Relaxed structures from a DFT study of interstitial H near the interface of amorphous HfO2 on amorphous InGaZn4O7

They can include metastable forms and reference structures, such as a clean host or a free molecule. Learned potentials proposed many of the starting structures, and made any amorphous part.

A periodic cell (Ga22HHf80In22O314Zn88, charge -1), relaxed in HSE06:
527
Lattice="11 11 0 -11 11 0 0 0 26.5684" pbc="T T T"
O -6.549 8.629 0.114
O 4.407 8.628 0.082
O -0.035 18.136 0.545
O 2.965 6.481 0.639
O -0.051 7.079 0.564
O 2.983 17.511 0.613
O -1.247 9.448 0.748
In 1.478 13.571 0.842
In 1.475 2.512 0.851
O -4.16 9.039 0.93
O 6.784 8.986 0.886
O -1.283 20.504 0.878
Zn 0.155 21.797 1.037
Zn -3.655 7.142 1.092
Zn 0.107 10.844 1.069
Zn -3.661 18.116 1.098
O -4.83 5.571 1.299
O -4.821 16.561 1.293
Zn -8.122 8.402 1.357
Zn 2.856 8.397 1.356
O -9.129 9.986 1.447
O 1.853 9.996 1.426
Zn 5.881 12.816 1.428
Zn -5.156 12.862 1.446
O 1.33 4.471 1.468
O -5.853 11.019 1.5
O 5.155 11 1.481
O 1.359 15.542 1.457
In 7.989 10.524 1.553
In -2.947 10.601 1.63
Zn 4.407 5.962 1.947
O -0.134 12.741 1.945
Zn 4.409 17.023 1.936
O -0.15 1.587 2.013
Zn 3.304 11.089 2.139
Zn -0.837 7.979 2.174
Zn -7.685 11.078 2.171
O -3.318 12.614 2.24
Zn -0.824 18.921 2.185
O 7.797 12.445 2.269
Zn -5.438 9.2 2.456
Zn 5.537 9.201 2.455
O -8.401 12.867 2.494
O 2.609 12.884 2.474
O -5.735 14.358 2.537
O 5.363 14.264 2.581
O -2.128 4.117 2.684
Zn -4.105 4.392 2.695
Ga -1.742 13.407 2.715
O -2.131 15.185 2.655
Zn -4.11 15.355 2.689
Ga -1.715 2.361 2.756
O -2.567 7.216 2.77
O 4.263 7.825 2.776
O -6.744 7.855 2.803
H -1.465 10.931 2.761
O -2.576 18.266 2.78
Zn 1.491 5.15 3.226
Zn 1.469 16.204 3.225
O -3.993 9.948 3.612
O 7.051 9.974 3.557
O 3.455 16.481 3.623
Zn 0.964 1.839 3.724
O 3.442 5.475 3.652
Zn 0.925 12.874 3.71
In 3.705 14.227 3.734
O 0.098 17.518 3.667
O 0.126 6.381 3.761
In -7.301 14.221 3.776
O -0.734 20.171 3.927
O -0.718 8.988 3.975
O 3.99 10.527 3.967
O -7.048 10.589 4.023
In -1.961 5.681 4.13
In -1.984 16.707 4.119
Zn -2.812 8.596 4.353
Zn 8.192 8.652 4.386
Zn -1.112 10.916 4.441
Zn -5.245 11.211 4.417
Zn 5.761 11.222 4.392
O 1.711 14.562 4.427
O -1.063 1.873 4.492
O 1.714 3.511 4.473
Ga 3.719 7.164 4.463
O -1.066 12.953 4.451
Ga 3.699 18.156 4.481
O -3.939 4.871 4.619
O 2.215 8.32 4.638
O -3.944 15.885 4.616
O 2.197 19.34 4.622
Zn 10.116 10.937 4.722
Ga 0.438 7.843 4.836
Ga 0.4 18.945 4.793
O -5.99 13.082 5.034
O 4.977 13.074 5.035
O -9.746 11.302 5.113
O 1.302 11.334 5.058
Ga -8.282 10.039 5.196
Ga 2.719 10.052 5.151
Zn -4.653 14.38 5.505
Zn 6.321 14.37 5.497
O -2.766 7.174 5.677
O -5.962 7.42 5.687
O 5.049 7.423 5.68
O -2.751 18.198 5.665
Zn 0.953 4.645 5.937
O -1.04 4.922 5.899
Zn 0.987 15.645 5.937
O -1.004 15.962 5.863
Zn -1.482 3.028 6.107
Zn -4.507 6.146 6.071
O -2.075 10.519 6.079
O 8.897 10.457 6.137
Zn -1.467 14.052 6.06
Zn -4.502 17.153 6.081
O -4.997 10.869 6.406
O 6.005 10.868 6.374
O 2.238 17.016 6.444
O 2.205 5.982 6.49
O 0.043 7.895 6.625
Ga 1.157 12.314 6.626
O 0.035 18.939 6.583
Ga 1.172 1.334 6.671
O 7.727 13.427 6.75
Zn -5.654 9.001 6.774
Zn 5.328 9.009 6.771
Zn -6.346 12.316 6.776
Zn 4.628 12.29 6.77
O -3.262 13.447 6.752
O -7.68 9.562 6.896
O 3.349 9.638 6.862
Ga -3.322 11.536 6.941
O 0.402 13.944 6.928
O -5.66 15.526 6.908
O 5.342 15.536 6.902
O 0.397 2.947 6.955
Ga 7.659 11.523 6.957
In -1.579 6.551 7.333
Zn -0.857 9.569 7.283
In -1.564 17.559 7.316
O -8.16 12.159 7.428
O 2.818 12.197 7.44
Zn -0.855 20.564 7.368
Zn 3.666 5.254 7.511
Zn 3.668 16.27 7.508
Zn 1.892 18.55 7.649
Zn 1.843 7.489 7.708
O 0.202 11.199 7.742
O 0.165 0.233 7.753
O -3.382 5.521 8.029
O -3.385 16.536 8.001
O -4.674 8.346 8.375
O 6.32 8.35 8.369
In -4.425 14.665 8.431
In 6.562 14.664 8.432
Ga -8.35 10.442 8.479
Ga 2.645 10.453 8.459
O -5.762 13.029 8.51
O 5.238 13.023 8.497
Zn 0.634 3.891 8.731
O -1.627 8.415 8.729
O -3.294 11.266 8.747
Zn 0.629 14.878 8.709
O -0.334 16.574 8.734
O -0.326 5.586 8.752
O 7.693 11.26 8.763
O -1.628 19.388 8.761
O 3.51 6.86 8.908
O 1.527 9.018 8.893
O 2.588 15.13 8.947
O 3.502 17.876 8.902
O 1.486 20.035 8.878
O 2.594 4.116 8.964
Zn -7.684 13.333 9.227
Zn 3.305 13.337 9.209
Ga 0.259 11.905 9.447
Ga 0.254 0.912 9.468
Zn -6.381 8.352 9.488
Zn 4.608 8.355 9.48
In -4.28 6.457 9.636
O -6.809 10.25 9.609
O 4.189 10.253 9.6
Zn -5.258 11.533 9.607
Zn 5.73 11.539 9.618
In -4.279 17.463 9.62
O -0.31 2.579 9.828
In -3.305 9.345 9.795
In 7.681 9.342 9.81
O -0.314 13.57 9.809
O -8.95 11.746 9.853
O 2.047 11.742 9.856
O -5.635 15.884 10.057
O 5.351 15.886 10.054
In -0.084 8.93 10.25
In -0.082 19.928 10.288
O -0.874 10.863 10.393
O 10.124 10.862 10.405
Zn -2.735 12.349 10.428
Zn 8.248 12.352 10.442
O -3.628 14.114 10.406
O 7.363 14.119 10.411
In 3.322 5.484 10.485
Ga -0.738 5.92 10.483
In 3.307 16.49 10.476
Ga -0.739 16.916 10.465
O -2.582 6.116 10.897
O -4.95 7.984 10.877
O 6.049 7.986 10.871
O -2.584 17.115 10.885
O 4.073 13.083 11.044
O 0.489 7.14 11.087
O -4.097 10.981 11.085
O 6.895 10.984 11.098
O -6.922 13.078 11.059
O 0.493 18.124 11.09
Zn -5.421 14.33 11.374
Zn 5.568 14.336 11.373
O -2.082 8.863 11.481
In -7.664 10.974 11.543
In 3.331 10.973 11.533
O -2.086 19.865 11.493
Zn -2.585 4.263 11.642
Zn -2.583 15.264 11.636
O -0.584 4.553 11.726
O -0.585 15.548 11.71
Zn -0.24 2.625 11.783
Zn -0.236 13.619 11.767
O -9.395 9.805 11.952
O 1.605 9.811 11.961
O 2.295 4.599 12.102
O 3.702 6.904 12.097
O 2.293 15.6 12.097
O 3.704 17.903 12.095
Zn 2.04 7.956 12.167
Zn -1.572 10.606 12.239
Zn 9.414 10.612 12.248
Zn 2.046 18.952 12.172
O -1.919 12.589 12.294
O 9.076 12.594 12.301
Zn -8.25 13.668 12.41
Zn 2.749 13.667 12.403
Zn -2.704 7.391 12.555
Ga -5.842 7.945 12.59
Ga 5.158 7.947 12.585
O -6.284 9.736 12.597
O 4.711 9.736 12.595
Zn -2.705 18.382 12.551
Zn -4.623 10.781 12.938
Zn 6.367 10.785 12.948
O 1.021 1.835 12.979
O 1.02 12.839 12.974
Zn 0.556 5.449 13.084
Zn 0.549 16.45 13.072
O -5.855 15.01 13.175
O 5.144 15.011 13.176
O -4.461 7.029 13.436
O 6.538 7.029 13.431
O -7.277 11.937 13.468
O 3.728 11.941 13.459
O -2.822 4.1 13.568
Zn 3.484 5.113 13.635
O -2.822 15.098 13.562
Zn 3.48 16.112 13.632
Zn -9.95 10.858 13.697
Zn 1.051 10.859 13.693
O 1.391 7.122 13.787
O -4.458 12.616 13.781
O 6.541 12.618 13.789
O 1.389 18.121 13.787
O -1.453 6.662 13.891
O -0.799 9.97 13.882
Ga -2.729 13.269 13.86
Ga 8.268 13.272 13.871
O -1.451 17.659 13.886
O -0.798 20.971 13.884
Zn -4.512 5.085 13.987
Zn -4.511 16.084 13.984
Zn -0.254 8.121 14.34
O -3.829 9.595 14.287
O 7.17 9.595 14.29
Zn -0.257 19.12 14.341
O 2.956 3.198 14.412
O 2.953 14.199 14.407
O -0.072 4.267 14.644
Zn -6.924 10.263 14.617
Zn 4.073 10.265 14.611
O -0.073 15.268 14.639
O -6.485 8.206 14.733
O 4.516 8.206 14.734
Hf -6.191 13.237 14.681
Hf 4.806 13.238 14.681
O -8.814 9.726 14.906
O 2.187 9.726 14.907
Hf 1.133 2.689 14.986
Hf 1.132 13.69 14.981
O -1.697 12.531 15.186
O 9.307 12.531 15.19
Hf -1.721 5.261 15.356
O 3.104 5.759 15.449
Hf 2.578 7.716 15.432
Hf -2.256 10.33 15.379
Hf 8.744 10.329 15.381
Hf -1.72 16.26 15.355
O 3.104 16.759 15.448
Hf 2.576 18.715 15.431
Hf -4.49 7.849 15.535
Hf 6.509 7.849 15.533
O -3.73 5.896 15.621
O -10.025 11.857 15.598
O 0.974 11.856 15.591
O -3.73 16.897 15.617
O -6.226 11.697 16.026
O 4.771 11.695 16.023
O -5.894 14.772 16.041
O 5.103 14.772 16.041
O -2.527 8.351 16.115
O -2.524 19.349 16.113
O -2.803 3.764 16.241
O 0.647 7.951 16.165
O -2.803 14.766 16.239
O 0.646 18.95 16.166
O -3.462 11.468 16.549
O 7.536 11.469 16.547
O -0.751 10.001 16.625
O -0.751 21 16.626
O 1.825 3.312 16.808
O 1.825 14.311 16.805
Hf -9.692 10.279 16.87
Hf 1.308 10.279 16.866
O -5.606 6.579 17.02
O 5.394 6.577 17.02
O -5.127 9.11 17.009
O 5.876 9.108 17.01
Hf 3.385 4.623 17.124
O -1.175 6.033 17.134
Hf 3.385 15.621 17.123
O -1.175 17.032 17.133
O -8.099 8.769 17.2
O 2.902 8.768 17.201
Hf -2.269 13.072 17.23
Hf 8.731 13.071 17.233
Hf -4.4 4.718 17.382
Hf -4.401 15.718 17.378
Hf -0.902 8.042 17.469
Hf -0.902 19.041 17.47
Hf -5.147 11.076 17.67
Hf 5.851 11.075 17.667
O -0.75 3.513 18.061
O -9.058 11.703 18.077
O 1.942 11.704 18.07
O -0.748 14.512 18.053
Hf -6.521 7.931 18.191
Hf 4.478 7.928 18.193
O -0.843 1.036 18.295
O 2.982 6.221 18.307
O -0.844 12.037 18.295
O -3.753 13.865 18.334
O 7.245 13.865 18.336
O 2.982 17.221 18.306
Hf 0.908 2.307 18.514
Hf 0.908 13.305 18.514
O -6.112 15.262 18.496
O 4.886 15.262 18.498
O 0.322 9.401 18.649
O 0.323 20.402 18.649
O -3.312 5.806 18.745
O -3.312 16.809 18.745
O -2.25 8.668 18.916
O -2.251 19.669 18.915
O -6.262 9.883 18.968
O 4.743 9.879 18.968
O -3.495 11.295 19.008
O 7.506 11.298 19.004
O 2.327 3.799 19.203
Hf -1.441 5.098 19.192
O -5.907 12.487 19.209
O 5.088 12.485 19.206
O 2.328 14.797 19.199
Hf -1.442 16.091 19.188
O 0.317 6.866 19.333
O 0.319 17.872 19.335
Hf -1.63 10.605 19.569
Hf 9.367 10.605 19.57
O -5.349 7.434 19.829
O 5.646 7.424 19.832
Hf 1.86 5.679 20.074
Hf -6.809 14.228 20.089
Hf 4.188 14.223 20.088
Hf 1.862 16.678 20.071
Hf -3.327 7.692 20.3
Hf 7.67 7.682 20.292
Hf -3.785 12.983 20.324
Hf 7.213 12.985 20.321
O -2.342 3.633 20.377
Hf 1.081 8.765 20.367
O -2.336 14.625 20.37
Hf 1.076 19.762 20.367
O 0.638 1.998 20.517
O 0.641 12.994 20.517
O 2.78 7.571 20.592
O -8.597 10.304 20.568
O 2.403 10.308 20.552
Hf -6.64 10.972 20.556
Hf 4.361 10.966 20.556
O 2.778 18.572 20.592
O -0.044 4.673 20.724
O -0.041 15.675 20.718
O -2.006 12.116 20.846
O 8.993 12.122 20.842
O -1.999 6.406 20.925
O -1.999 17.399 20.919
O -0.109 10.337 21.055
O -5.097 14.413 21.101
O 5.899 14.412 21.101
O -0.113 21.338 21.052
O 3.575 4.99 21.177
O -7.667 12.663 21.178
O 3.339 12.658 21.187
O 3.57 15.986 21.176
O -2.64 9.513 21.277
O 8.364 9.513 21.281
O -4.837 11.519 21.43
O 6.167 11.514 21.42
Hf -0.98 2.736 21.568
Hf -0.977 13.729 21.572
Hf -6.298 7.397 21.661
Hf 4.699 7.388 21.666
Hf -9.415 11.707 21.836
Hf 1.59 11.7 21.844
O 4.728 9.442 21.888
O -6.28 9.453 21.895
O -0.033 7.997 22.061
O 6.724 7.982 22.149
O -0.032 18.99 22.065
O -4.285 7.995 22.157
O 1.417 5.959 22.298
O 1.417 16.957 22.3
Hf -0.759 16.892 22.449
Hf -0.757 5.894 22.459
O -5.256 5.888 22.617
O 5.751 5.885 22.628
O -3.137 13.54 22.649
Hf -4.404 10.048 22.727
Hf 6.615 10.037 22.703
O 7.854 13.537 22.65
Hf -1.121 9.859 22.837
Hf -1.1 20.864 22.849
O -0.148 1.162 22.937
O -0.146 12.164 22.935
O 1.75 3.279 22.978
O -9.365 9.731 23.012
O 1.703 9.731 23.002
O 1.755 14.281 22.977
Hf -4.446 15.072 22.961
Hf 6.553 15.08 22.958
Hf 2.971 4.703 23.134
Hf 2.975 15.7 23.132
O -0.691 3.947 23.19
O -0.685 14.952 23.183
O 3.572 18.301 23.342
O -2.719 5.495 23.416
O 3.563 7.27 23.351
O -2.71 16.499 23.42
Hf 1.531 7.729 23.471
O -2.707 10.896 23.549
O 8.298 10.892 23.542
Hf 1.542 18.717 23.468
O -6.368 14.491 23.618
O 4.636 14.496 23.623
O -2.167 8.281 23.783
O -8.638 12.004 23.777
O 2.35 12.014 23.791
O -2.152 19.28 23.783
Hf -3.87 7.085 24.087
Hf -3.874 18.081 24.087
O -5.241 11.601 24.235
O 5.743 11.604 24.217
Hf 0.556 2.473 24.486
O -0.03 6.707 24.463
O -4.938 8.896 24.5
O 6.084 8.902 24.478
Hf 0.566 13.466 24.488
O -0.029 17.731 24.477
Hf 7.765 12.513 24.634
O -0.172 9.624 24.675
Hf -3.225 12.512 24.658
O -0.204 20.671 24.74
Hf -6.932 12.896 24.844
Hf 4.069 12.898 24.843
O 2.478 16.709 24.84
Zn -1.847 4.141 24.885
O 2.47 5.671 24.859
O -3.799 14.585 24.948
O 7.197 14.585 24.948
Zn -1.834 15.145 24.881
Hf -9.14 10.445 25.003
Hf 1.852 10.438 25.013
O -1.449 2.104 25.085
O -1.438 13.12 25.088
O -5.39 6.118 25.226
O 5.611 6.126 25.23
O 2.156 8.407 25.288
O 2.174 19.428 25.278
Hf -7.054 7.193 25.44
Hf 3.916 7.155 25.454
O 2.41 2.895 25.603
O 2.421 13.913 25.599
Hf -1.144 19.107 25.644
O -0.001 4.098 25.74
Hf -1.138 8.1 25.652
O -7.308 11.029 25.728
O 3.684 11.037 25.731
O 0.023 15.12 25.73
O -2.807 6.999 25.898
O -2.8 18.006 25.902
O 0.823 0.889 26.042
Hf 5.577 10.196 26.033
O 0.817 11.886 26.029
Hf -5.39 10.213 26.073
Zn -5.065 15.414 26.245
Zn 5.926 15.414 26.246
O -3.654 11.386 26.308
O 7.308 11.383 26.285
O -5.873 13.618 26.347
Hf 1.102 5.635 26.405
O 5.133 13.613 26.356
Hf 1.114 16.671 26.384
